Relaxed structures: BiTeBr on HfS3

In the stack, the two sheets are strained by up to about 3% to share a cell.

The stack (Bi10Br10Hf18S54Te10), relaxed in r2SCAN+rVV10:
102
Lattice="11.6255 0 0 5.1065 13.9292 0 0 0 26.8392" pbc="T T F"
S 0.448 1.14 6.984
S 8.017 1.459 6.977
S 3.602 2.688 6.984
S 11.173 3.008 6.979
S 6.752 4.237 6.985
S 2.698 4.555 6.978
S 9.904 5.785 6.985
S 5.847 6.104 6.979
S 13.055 7.334 6.984
S 8.998 7.652 6.98
S 4.579 8.881 6.981
S 12.149 9.2 6.978
S 7.73 10.432 6.982
S 15.299 10.748 6.982
S 10.884 11.975 6.986
S 6.822 12.297 6.981
S 14.032 13.525 6.984
S 9.975 13.839 6.976
Hf 10.045 1.305 8.557
Hf 1.572 2.851 8.558
Hf 4.723 4.399 8.56
Hf 7.873 5.948 8.559
Hf 11.025 7.495 8.559
Hf 14.176 9.041 8.558
Hf 5.701 10.59 8.559
Hf 8.852 12.138 8.558
Hf 12.002 13.685 8.558
S 2.66 0.531 9.439
S 5.809 2.077 9.442
S 8.958 3.628 9.444
S 12.11 5.175 9.446
S 3.637 6.721 9.449
S 6.787 8.269 9.447
S 9.938 9.814 9.443
S 13.089 11.361 9.439
S 16.239 12.914 9.439
S 8.47 0.532 10.427
S 11.619 2.081 10.427
S 3.146 3.628 10.427
S 6.296 5.178 10.431
S 9.445 6.725 10.431
S 12.601 8.265 10.429
S 4.124 9.814 10.427
S 7.276 11.365 10.427
S 10.427 12.91 10.427
Hf 4.233 1.3 11.311
Hf 7.38 2.855 11.313
Hf 10.529 4.408 11.316
Hf 13.686 5.947 11.321
Hf 5.212 7.496 11.325
Hf 8.363 9.043 11.32
Hf 11.519 10.584 11.312
Hf 14.666 12.14 11.308
Hf 6.188 13.692 11.308
S 6.257 1.157 12.907
S 2.203 1.468 12.879
S 9.408 2.691 12.875
S 5.34 3.017 12.864
S 12.554 4.235 12.881
S 8.5 4.556 12.902
S 4.086 5.788 12.907
S 11.664 6.108 12.906
S 7.239 7.339 12.904
S 3.184 7.656 12.902
S 10.385 8.893 12.914
S 6.336 9.206 12.903
S 13.548 10.442 12.897
S 9.491 10.763 12.867
S 5.077 11.975 12.856
S 12.635 12.305 12.865
S 8.212 13.53 12.887
S 15.789 13.836 12.905
Br 2.786 0.629 16.306
Br 10.28 2.017 16.287
Br 6.145 3.415 16.285
Br 1.999 4.813 16.276
Br 9.477 6.2 16.263
Br 5.331 7.588 16.268
Br 12.812 8.978 16.27
Br 8.667 10.369 16.286
Br 4.526 11.768 16.297
Br 12.02 13.168 16.291
Bi 0.302 0.17 18.092
Bi 7.792 1.563 18.086
Bi 3.652 2.959 18.089
Bi 11.137 4.351 18.082
Bi 7.002 5.744 18.08
Bi 2.859 7.135 18.081
Bi 10.349 8.525 18.08
Bi 6.208 9.917 18.088
Bi 13.692 11.31 18.088
Bi 9.555 12.704 18.09
Te 5.327 1.107 19.817
Te 1.189 2.503 19.816
Te 8.675 3.895 19.815
Te 4.536 5.289 19.814
Te 12.02 6.679 19.815
Te 7.88 8.07 19.816
Te 3.739 9.464 19.817
Te 11.225 10.853 19.818
Te 7.087 12.247 19.818
Te 14.573 13.641 19.819
